Relaxed surfaces of SrAsGa (P3m1)

Miller indices refer to the conventional cell with roughly a = 4.2 Å, c = 5.0 Å. A slab's termination, or an adsorbate's site, needn't be the most stable one. Unless it was free, the lattice is the bulk crystal's, which may come from another functional.

A (11-20) slab with N added as an adsorbate (4 As, 4 Ga, 1 N and 4 Sr atoms, net moment 0.8 μB), relaxed in RPBE with the first 6 atoms held:
13
Lattice="5.2732 0 0 0 7.4091 0 0 0 21.8164" pbc="T T F"
Ga 3.01 2.597 6.235
As 2.344 5.043 6.55
Sr 4.967 7.134 6.519
As 1.882 1.201 8.407
Sr 0.134 3.803 8.523
Ga 2.988 6.164 8.845
Ga 2.684 2.253 10.619
As 2.197 4.787 10.911
Sr 5.201 7.267 11.196
N 0.932 5.306 12.254
As 2.348 1.286 12.86
Sr 4.838 3.481 13.03
Ga 2.468 5.988 13.396

A (11-20) slab with N added as an adsorbate (4 As, 4 Ga, 1 N and 4 Sr atoms, net moment 1 μB), relaxed in RPBE with the first 6 atoms held:
13
Lattice="5.2732 0 0 0 7.4091 0 0 0 21.8164" pbc="T T F"
Ga 3.01 2.597 6.235
As 2.344 5.043 6.55
Sr 4.967 7.134 6.519
As 1.882 1.201 8.407
Sr 0.134 3.803 8.523
Ga 2.988 6.164 8.845
Ga 2.696 2.45 10.52
As 1.922 4.887 10.87
Sr 0.104 0.134 10.968
Sr 4.655 3.78 12.761
As 1.97 1.888 12.953
N 1.337 0.134 13.104
Ga 2.699 6.309 13.482

A (11-20) slab with N added as an adsorbate (4 As, 4 Ga, 1 N and 4 Sr atoms, net moment 0.9 μB), relaxed in RPBE with the first 6 atoms held:
13
Lattice="5.2732 0 0 0 7.4091 0 0 0 21.8164" pbc="T T F"
Ga 3.01 2.597 6.235
As 2.344 5.043 6.55
Sr 4.967 7.134 6.519
As 1.882 1.201 8.407
Sr 0.134 3.803 8.523
Ga 2.988 6.164 8.845
Ga 2.991 2.549 10.476
Sr 5.23 0.025 10.841
As 2.003 4.902 10.872
As 2.814 1.396 12.837
N 0.938 0.913 12.991
Sr 0.256 3.262 12.996
Ga 1.536 6.596 13.772

A (11-20) slab (4 As, 4 Ga and 4 Sr atoms), relaxed in RPBE with the first 6 atoms held:
12
Lattice="5.2732 0 0 0 7.4091 0 0 0 21.8164" pbc="T T F"
Ga 3.01 2.597 6.235
As 2.344 5.043 6.55
Sr 4.967 7.134 6.519
As 1.882 1.201 8.407
Sr 0.134 3.803 8.523
Ga 2.988 6.164 8.845
Ga 2.989 2.458 10.472
Sr 0.141 0.098 10.798
As 1.885 4.905 10.908
As 2.351 1.335 12.773
Sr 4.977 3.424 12.801
Ga 3.012 6.298 13.096
